Relaxed structures: amorphous Si61B28Li11 oxide

A learned potential made each cell by melting and quenching, and DFT then relaxed it at 0 K.

A cell of the glass, with its volume free (B10Li4O61Si22), relaxed in r2SCAN+rVV10:
97
Lattice="11.0711 0 0 0 11.0711 0 0 0 11.0711" pbc="T T T"
Si 7.727 10.057 0.006
O 2.569 1.449 0.053
Si 3.876 2.374 0.225
Si 10.006 8.109 0.232
O 3.594 5.468 0.34
O 5.268 1.562 0.481
O 2.794 7.952 0.612
O 7.383 5.155 0.711
O 7.339 0.405 0.781
O 6.807 8.95 0.754
O 1.711 10.264 0.771
O 8.908 7.201 0.947
B 5.973 0.583 1.087
O 10.182 3.171 1.222
O 0.198 8.234 1.21
Li 8.446 2.462 1.281
B 4.032 4.779 1.405
Si 1.693 8.795 1.448
O 3.833 3.424 1.468
Si 8.252 6.006 1.799
O 5.368 10.761 1.947
Si 6.122 9.323 2.174
O 4.746 5.375 2.407
O 5.068 8.139 2.494
Si 10.34 3.909 2.585
O 9.38 5.279 2.64
O 7.103 6.556 2.82
Si 5.506 6.654 3
O 2.055 8.836 3.014
O 0.734 4.474 3.089
O 7.448 2.919 3.232
O 1.897 6.504 3.3
O 7.288 9.503 3.294
Li 5.684 3.341 3.783
O 9.794 3.019 3.857
B 1.303 5.408 3.866
B 2.235 7.754 3.897
B 8.424 3.003 4.132
O 5.142 6.662 4.575
Si 7.917 9.166 4.739
O 8.902 7.883 4.845
O 4.416 4.003 5.06
O 2.714 7.861 5.114
O 8.905 10.372 5.183
O 1.4 5.287 5.281
Li 3.44 5.764 5.398
O 8.23 3.129 5.537
O 9.933 5.721 5.614
O 6.607 8.682 5.647
Si 6.027 7.145 5.824
O 7.269 6.113 5.939
Li 3.403 9.273 5.94
Si 8.776 6.734 5.981
O 5.371 2.142 6.234
B 4.722 3.423 6.187
Si 0.18 5.145 6.348
O 9.854 1.304 6.535
Si 9.797 10.795 6.478
Si 9.439 2.852 6.581
O 10.881 3.61 6.625
O 0.279 10.317 6.693
O 5.029 7.074 7.094
O 6.857 0.539 7.252
B 6.071 1.668 7.296
O 4.462 4.048 7.436
O 8.872 7.26 7.523
O 2.828 10.232 7.547
O 0.412 5.994 7.709
O 8.992 10.182 7.749
O 8.76 3.239 8.015
Si 1.225 10.032 7.971
O 4.897 9.354 8.237
O 1.153 8.466 8.308
Si 7.856 0.026 8.443
O 6.018 2.28 8.532
Si 5.321 7.805 8.53
B 8.042 6.889 8.562
B 3.767 10.028 8.576
Si 5.095 3.592 8.842
O 6.889 7.602 8.816
Si 0.648 7.051 8.907
O 8.607 1.214 9.247
B 8.503 2.569 9.163
O 8.359 5.818 9.341
O 1.064 10.961 9.316
O 6.019 4.726 9.533
O 7.14 10.218 9.581
O 4.362 7.254 9.681
O 1.855 6.414 9.764
O 3.529 10.435 9.849
O 3.967 3.151 9.889
O 10.486 7.445 9.894
Si 7.488 4.775 10.225
O 8.109 3.273 10.269
Si 2.166 0.003 10.544
Si 3.145 6.79 10.642
O 9.272 9.567 11.063

A cell of the glass, with its volume free (B10Li4O61Si22), relaxed in r2SCAN+rVV10:
97
Lattice="11.1871 0 0 0 11.1871 0 0 0 11.1871" pbc="T T T"
O 1.809 7.929 0.504
O 8.218 10.212 0.465
O 1.085 1.843 0.63
O 9.701 2.076 0.63
Si 5.958 7.13 0.591
O 8.868 5.208 0.777
O 4.36 7.008 0.757
Si 9.979 6.316 1.179
Si 2.874 6.921 1.306
O 2.366 5.402 1.524
B 1.716 8.582 1.723
B 8.329 10.525 1.768
B 9.307 1.78 1.896
B 1.165 4.916 1.994
O 0.034 5.673 1.984
O 1.033 9.713 2.045
O 3.25 2.049 2.123
Si 1.632 2.182 2.098
O 6.621 7.402 2.054
O 9.291 7.429 2.157
O 8.78 0.537 2.255
O 1.136 3.647 2.532
B 3.904 0.943 2.559
O 2.568 7.899 2.621
O 3.312 10.896 2.564
O 7.892 9.625 2.742
Si 7.925 7.962 2.836
O 9.478 2.689 2.902
O 1.086 0.986 3.139
O 5.153 1.036 3.112
Si 1.783 10.662 3.128
Li 5.931 10.318 3.543
O 7.037 2.646 3.667
Si 5.595 2.216 4.193
Si 8.552 2.753 4.271
O 4.489 3.411 4.255
O 7.75 7.591 4.378
Li 10.755 0.998 4.573
O 1.886 10.003 4.573
Li 8.456 10.864 4.691
O 8.628 4.202 5.003
O 10.185 10.327 5.013
O 4.225 5.949 5.121
O 6.731 10.488 5.172
O 8.974 1.58 5.257
Si 4.597 4.42 5.528
O 4.202 10.61 5.569
O 5.607 1.6 5.686
Si 2.878 9.743 5.829
O 6.154 4.382 5.951
Si 7.41 7.552 5.963
O 3.22 8.193 6.017
Si 5.649 0.003 6.076
O 5.819 7.74 6.227
B 10.514 10.718 6.209
Si 7.727 4.587 6.312
Si 4.347 7.084 6.291
O 0.385 0.489 6.362
O 7.934 6.157 6.586
O 3.574 4.033 6.745
O 8.223 8.68 6.733
Li 8.709 1.743 7.17
O 2.152 10.278 7.166
B 1.407 0.224 7.254
O 9.877 10.518 7.449
O 8.183 3.63 7.532
O 4.079 6.362 7.735
O 5.756 11.131 7.691
O 0.445 3.177 7.991
Si 9.053 9.233 7.975
Si 3.354 4.942 8.106
O 1.644 1.123 8.231
B 0.6 1.94 8.555
O 1.844 5.264 8.586
O 10.082 8.146 8.586
O 7.412 1.746 8.728
O 6.094 3.816 8.675
O 10.528 5.583 8.653
B 7.421 3.252 8.75
Si 0.471 4.499 8.946
Si 6.072 0.858 9.001
B 4.977 3.238 9.151
O 8.033 9.622 9.15
O 3.886 4.053 9.344
O 4.872 1.89 9.387
Si 9.878 6.817 9.46
O 10.935 1.543 9.561
O 8.318 6.432 9.669
O 8.037 3.758 9.972
O 6.164 11.011 10.258
O 0.227 3.919 10.483
Si 7.172 9.772 10.482
Si 7.875 5.193 10.653
Si 11.014 2.383 10.939
O 6.355 8.429 10.879
O 10.484 6.989 10.969
O 6.418 5.703 11.18

A cell of the glass, with its volume free (B10Li4O61Si22), relaxed in r2SCAN+rVV10:
97
Lattice="11.1911 0 0 0 11.1911 0 0 0 11.1911" pbc="T T T"
Si 9.412 2.492 0.019
O 10.992 7.34 0.162
O 2.842 5.509 0.275
O 6.976 9.475 0.314
B 2.884 6.886 0.445
O 8.101 1.722 0.6
O 5.845 2.42 0.554
O 2.861 3.155 0.631
B 3.406 4.436 0.85
Li 5.075 10.442 0.787
O 9.985 3.49 1.127
Si 7.954 5.925 1.231
Li 2.47 1.115 1.475
O 7.171 4.566 1.499
O 9.259 8.663 1.496
O 3.475 10.671 1.548
O 4.562 4.501 1.578
O 7.015 7.209 1.573
O 2.589 7.479 1.596
Si 7.655 8.705 1.607
Si 5.894 3.608 1.696
Si 10.333 7.424 1.652
O 9.358 6.146 2.007
B 9.871 3.563 2.502
O 0.244 7.641 2.757
O 7.28 9.41 2.981
O 6.1 2.92 3.13
O 8.805 2.958 3.143
Si 1.873 7.569 3.086
Si 3.166 10.35 3.077
O 10.814 4.198 3.21
O 7.477 0.712 3.408
O 2.261 9.101 3.501
O 2.343 0.503 3.583
Si 7.471 2.292 3.725
O 4.586 10.253 3.879
O 0.618 2.304 4.026
O 2.239 6.458 4.105
Si 7.704 10.47 4.119
B 0.142 3.576 4.361
O 9.251 10.371 4.608
Si 1.365 1.09 4.743
O 0.235 11.176 5.15
B 10.073 0.079 5.253
O 7.373 2.499 5.319
Li 1.034 5.803 5.267
O 6.713 10.229 5.372
Si 5.093 10.389 5.398
O 0.171 4.131 5.539
O 4.761 0.682 5.936
O 9.531 1.106 6.001
O 2.267 1.573 5.999
O 4.379 9.348 6.362
Si 8.262 1.941 6.531
Li 10.387 5.095 6.707
O 0.169 6.654 6.75
Si 3.648 1.429 6.814
B 3.624 8.371 6.921
O 2.266 8.428 6.952
O 4.318 2.844 7.234
O 8.742 3.255 7.361
O 7.311 1.045 7.498
O 4.328 7.361 7.541
Si 1.289 7.275 7.643
B 3.722 6.225 8.033
O 3.304 0.544 8.139
O 2.375 6.106 8.126
O 4.576 5.224 8.392
O 8.224 5.525 8.405
Si 4.847 3.662 8.521
Si 8.032 3.92 8.661
O 6.459 3.542 8.79
Si 7.57 0.261 8.873
O 7.008 9.946 8.855
O 0.745 0.317 8.956
O 9.179 0.265 9.041
O 0.709 7.999 8.985
Si 2.319 0.173 9.344
O 9.301 7.835 9.353
Si 8.152 6.722 9.503
O 6.719 7.492 9.608
Si 10.583 0.12 9.838
O 4.03 3.052 9.774
O 8.877 3.317 9.912
O 2.566 9.869 9.91
Si 10.736 8.249 10.031
Si 6.392 9.013 10.014
O 6.682 0.975 10.058
O 4.832 9.384 10.238
B 3.507 8.953 10.257
O 3.258 7.652 10.548
O 10.646 9.824 10.462
O 2.614 1.248 10.559
B 3.181 2.5 10.656
O 10.546 1.364 10.897
O 8.332 5.908 10.867
B 6.88 1.718 11.186

A cell of the glass, with its volume free (B10Li4O61Si22), relaxed in r2SCAN+rVV10:
97
Lattice="10.9959 0 0 0 10.9959 0 0 0 10.9959" pbc="T T T"
O 3.001 2.587 0.008
O 7.894 3.497 0.134
O 4.76 6.832 0.11
B 8.021 7.068 0.434
B 4.377 8.117 0.397
O 6.661 1.407 0.953
B 5.607 6.201 1.007
O 6.966 6.398 0.978
O 9.258 6.801 0.97
Si 10.783 1.334 1.232
Si 10.177 5.514 1.228
Si 7.829 2.441 1.345
B 6.001 0.326 1.429
O 4.618 0.361 1.398
Si 2.405 2.806 1.41
O 4.95 8.64 1.542
O 9.246 1.694 1.583
O 0.739 2.619 1.553
O 0.617 5.969 1.8
O 6.666 10.238 1.915
O 5.127 5.372 1.984
O 0.262 0.059 2.114
O 2.647 4.275 2.076
O 1.059 8.463 2.162
B 5.978 9.084 2.272
O 9.708 4.505 2.412
O 2.904 1.859 2.66
O 7.465 3.252 2.706
Si 3.711 0.501 2.764
Si 3.729 5.226 2.798
O 2.995 6.685 2.758
Si 1.41 7.012 2.772
Li 0.682 4.118 2.869
Si 1.111 9.916 2.86
O 2.675 10.287 2.982
O 6.341 8.448 3.422
Si 8.702 3.912 3.534
O 4.771 0.53 3.971
O 8.762 9.191 4.243
O 4.025 4.69 4.306
O 0.954 6.875 4.325
O 0.443 9.715 4.326
O 9.343 2.681 4.362
O 0.869 4.062 4.591
O 8.437 5.151 4.554
Si 7.216 8.955 4.685
Si 10.033 9.76 5.071
O 9.69 0.285 5.449
O 6.548 10.282 5.369
Si 5.204 0.206 5.489
B 1.202 3.163 5.469
O 6.869 3.824 5.59
Si 9.825 1.88 5.659
B 7.827 4.788 5.72
O 2.711 8.195 5.724
Si 3.423 4.376 5.799
Si 1.672 6.935 5.788
O 7.168 7.8 5.817
O 2.515 3.034 5.967
O 0.326 2.244 6.077
O 5.558 1.58 6.25
O 2.581 5.682 6.262
O 3.99 10.448 6.257
O 10.069 9.03 6.526
Si 5.947 3.075 6.7
O 4.66 4.04 6.834
Si 3.572 8.98 6.847
O 8.724 1.991 6.86
O 8.303 5.198 6.942
O 0.476 7.117 6.886
O 4.984 8.283 7.214
Si 6.531 7.939 7.307
B 10.451 7.915 7.265
Li 9.599 10.908 7.475
B 8.266 2.675 7.946
O 6.912 2.975 8.04
O 6.67 6.514 8.044
Li 1.976 1.128 8.066
B 7.73 5.669 8.101
O 7.429 9.026 8.146
O 0.28 0.302 8.156
O 2.651 8.925 8.154
O 9.721 7.677 8.417
O 9.176 2.989 8.913
Si 8.658 8.684 9.179
O 3.149 0.171 9.331
O 8.212 5.366 9.335
O 9.441 10.061 9.497
Si 2.63 9.698 9.599
Si 10.977 10.742 9.6
Si 8.919 4.108 10.053
O 1.068 9.645 10.132
Li 3.997 1.232 10.51
O 7.935 8.038 10.473
O 10.848 0.944 10.684
O 3.495 8.822 10.67
O 10.233 4.644 10.844

A cell of the glass, with its volume free (B10Li4O61Si22), relaxed in r2SCAN+rVV10:
97
Lattice="11.126 0 0 0 11.126 0 0 0 11.126" pbc="T T T"
O 8.219 5.99 0.395
O 4.775 8.692 0.485
O 6.545 3.002 0.571
O 2.132 5.572 0.57
O 10.191 1.819 0.8
Si 5.888 9.888 0.76
O 5.669 6.267 0.868
O 5.019 0.087 1.025
B 3.644 0.163 0.971
Si 10.731 8.304 1.229
O 9.193 8.871 1.461
Si 7.119 6.023 1.552
B 6.335 3.433 1.837
Li 2.583 8.952 1.845
O 0.826 9.101 1.795
O 10.644 6.815 1.92
O 6.745 9.584 2.08
O 2.952 11.008 2.13
Si 2.286 5.352 2.15
Si 10.536 1.491 2.321
O 7.025 4.566 2.291
O 3.429 4.241 2.404
O 0.996 1.677 2.525
Si 8.03 8.712 2.543
O 7.512 7.157 2.64
O 5.536 2.789 2.739
O 10.057 0.015 2.761
O 2.747 6.799 2.807
O 0.919 4.896 2.883
Si 2.195 0.844 3.211
O 9.679 2.48 3.308
Si 10.993 6.1 3.332
Si 4.137 3.23 3.438
O 3.264 1.927 3.741
B 2.157 7.359 3.943
Li 8.137 4.815 3.988
O 8.532 9.343 3.97
O 9.746 5.69 4.192
Si 9.486 10.637 4.188
O 0.86 7.095 4.261
B 8.938 2.15 4.406
O 1.65 11.075 4.405
O 2.955 8.189 4.684
O 8.685 0.835 4.802
O 4.36 3.994 4.863
O 6.436 5.358 5.018
O 8.358 3.162 5.111
O 10.665 10.289 5.226
B 0.902 10.372 5.303
B 5.338 4.606 5.522
Li 9.693 6.061 5.978
Li 7.158 1.261 6.22
Si 2.776 8.685 6.239
B 6.902 5.039 6.33
O 1.541 9.733 6.314
O 5.628 0.399 6.443
B 8.751 3.559 6.487
O 10.168 3.578 6.667
O 8.193 4.964 6.676
O 4.135 9.273 6.819
O 5.716 4.522 6.873
O 0.2 5.635 6.995
B 0.105 4.247 7.147
O 2.278 7.372 7.069
O 8.067 2.613 7.376
Si 5.193 10.394 7.417
O 1.127 3.578 7.749
Si 0.975 6.831 7.834
O 6.473 9.504 7.966
O 10.982 7.982 8.083
O 2.804 1.777 8.659
O 4.503 10.907 8.843
Si 8.171 2.704 8.982
Si 1.952 3.086 9.036
O 8.681 8.782 9.146
O 1.411 6.265 9.277
O 9.521 6.3 9.311
Si 7.098 8.995 9.341
O 9.645 2.196 9.423
Si 9.982 7.86 9.371
O 7.97 4.238 9.491
Si 3.828 0.99 9.624
O 2.971 4.237 9.559
O 7.018 1.829 9.692
O 6.36 7.597 9.798
O 3.886 6.68 10.093
Si 2.615 5.687 10.17
O 4.788 2.103 10.338
O 0.968 2.7 10.266
Si 8.956 5.205 10.333
B 6.097 2.291 10.595
O 6.843 10.013 10.594
Si 10.541 2.739 10.656
O 10.772 8.163 10.722
Si 5.161 7.288 10.838
O 3.001 0.409 10.935
O 10.133 4.282 10.958

A cell of the glass, with its volume free (B10Li4O61Si22), relaxed in r2SCAN+rVV10:
97
Lattice="10.8809 0 0 0 10.8809 0 0 0 10.8809" pbc="T T T"
B 5.946 9.746 0.029
O 0.752 3.627 0.096
B 2.042 3.234 0.225
O 3.248 8.372 0.487
Si 10.189 4.171 0.558
Si 7.628 8.647 0.611
O 6.918 10.14 0.964
B 8.618 1.925 1.268
O 10.417 5.554 1.386
O 7.158 2.142 1.459
O 2.531 2.896 1.479
O 9.385 3.15 1.51
O 7.566 7.783 1.966
Si 3.599 8.198 2.034
Li 6.051 0.626 2.08
O 4.991 2.506 2.218
B 6.334 2.916 2.216
O 4.306 6.767 2.22
O 9.059 0.946 2.29
O 0.054 9.772 2.455
O 4.611 9.328 2.622
Si 3.557 3.111 2.724
O 6.703 4.002 2.947
O 2.224 8.253 2.857
O 3.709 4.671 3.001
Si 10.328 5.777 2.99
Si 9.626 10.555 3.013
B 7.505 8.554 3.118
B 4.047 5.944 3.275
O 10.73 7.294 3.376
Si 0.769 8.611 3.374
O 8.503 9.445 3.362
O 8.819 5.52 3.492
O 0.436 4.703 3.701
O 6.422 0.827 3.907
B 5.266 9.237 3.858
Li 10.403 2.837 4.045
O 6.433 8.518 3.958
Si 7.841 4.347 4.054
O 3.039 2.482 4.176
Li 8.122 1.374 4.272
O 10.025 0.303 4.506
O 8.621 3.082 4.63
O 4.022 6.453 4.55
O 0.891 9.256 4.871
O 4.791 9.944 4.922
B 0.835 4.48 5.069
Si 5.68 0.417 5.237
O 7.035 5.064 5.281
O 1.831 5.322 5.523
Si 10.718 10.214 5.636
Si 3.612 2.674 5.742
O 0.26 3.497 5.718
O 4.217 4.175 5.827
Si 3.394 5.579 5.784
O 4.723 1.53 5.928
O 9.577 9.302 6.282
O 6.823 0.089 6.38
O 8.602 6.89 6.357
Li 9.482 3.204 6.46
Si 7.557 5.691 6.642
O 0.454 0.25 6.8
O 2.66 2.632 7.088
O 3.55 6.392 7.151
Si 8.915 8.201 7.227
O 6.282 6.2 7.493
O 8.377 4.603 7.58
O 7.544 8.822 7.792
Si 6.708 10.193 7.785
O 5.157 9.834 8.084
O 9.459 1.568 8.219
Si 10.833 0.673 8.287
B 3.598 6.5 8.496
O 9.871 7.827 8.492
Si 2.59 2.163 8.645
O 3.776 1.082 8.778
B 5.957 5.953 8.799
O 1.145 1.496 8.948
O 7.287 0.237 8.992
Si 4.107 10.456 9.14
O 7.415 2.864 9.225
Si 8.039 4.354 9.179
O 4.699 6.183 9.25
O 2.507 6.972 9.174
O 2.746 9.588 9.183
O 10.43 10.275 9.18
Si 8.25 1.484 9.372
O 6.902 5.414 9.644
Si 10.262 8.779 9.749
O 2.796 3.155 9.934
O 9.357 4.5 10.075
Si 2.311 8.291 10.066
O 0.749 8.34 10.467
O 6.346 8.478 10.453
O 4.869 10.473 10.596
O 8.88 1.371 10.828
O 9.077 8.705 10.847
